Computed properties of PtSe2I6 (P-1)

PtSe2I6 was modelled from PtSe2Br6 (P-1; itself a constructed crystal) by replacing Br by I.

How was it computed?
Structure relaxed by rVV10 in our DFT code. Relaxed separately: the hybrid HSE06+D3(BJ) (our DFT code) and the machine-learned potential PET-OMat-S+D3(BJ).

Computing times, on virtual CPUs of a shared AMD EPYC server
Method | k-points | One run
rVV10 (our DFT code) | 6×4×3 | 98 s on 1 CPU
r2SCANh (our DFT code) | 3×2×2 | 64 s on 2 CPUs
HSE06+D3(BJ) (our DFT code) | 4×3×2 | 1.7 min on 2 CPUs
PET-OMat-S+D3(BJ) | n/a | under 1 s on 1 CPU
One run is the wall time to compute the 9-atom cell from scratch, at fixed geometry with those k-points, plus any analysis of its bands, orbitals and charges, which differs between methods. Semilocal runs correct the energies, forces and stresses of HSE06+D3(BJ) (our DFT code) for a coarse k-mesh, and a single run's time leaves them out.

The cell's proportions changed by 25% as it relaxed. Spin-orbit coupling is left out of the properties listed below, though the crystal holds I and Pt. The formation energy's elemental references include the I2 molecule. HSE06+D3(BJ) (our DFT code): In tests on layered crystals, this functional made a layer's own lattice about 1% too small, and put the layers about 3% too close. The HSE06+D3(BJ) k-mesh is coarse, which can put its gap about 0.05 eV off.

Where are the atoms?
data_PtSe2I6
_symmetry_space_group_name_H-M 'P-1'
_symmetry_Int_Tables_number 2
_cell_length_a 4.586
_cell_length_b 7.696
_cell_length_c 10.148
_cell_angle_alpha 107.32
_cell_angle_beta 102.77
_cell_angle_gamma 95.13
loop_
_atom_site_label
_atom_site_fract_x
_atom_site_fract_y
_atom_site_fract_z
Se1 0.0776 0.0381 0.7751
I1 0.1754 0.6418 0.2094
I2 0.2967 0.1993 0.4557
I3 0.4704 0.2757 0.1179
Pt1 0 0 0

What does the calculation predict?
Property | rVV10 | HSE06+D3(BJ) | PET-OMat-S+D3(BJ)
Band gap (eV) | 0.31 | 1.20 | n/a
Formation energy (eV/atom) | −0.390 | −0.385 | −0.345
Volume per atom (Å³) | 36.53 | 34.11 | 34.90
Bulk modulus (GPa) | 17 | n/a | 16

In rVV10 the gap is nearly direct; the conduction edge is mainly I p and Se p. r2SCAN+D3(BJ) in the program VASP has no result, as it relaxes the parent to another structure. r2SCAN+D3(BJ) in our DFT code has no result, as it relaxes the parent to another structure.

What is known of its stability?
At 0 K, rVV10 finds no imaginary vibration at the zone centre.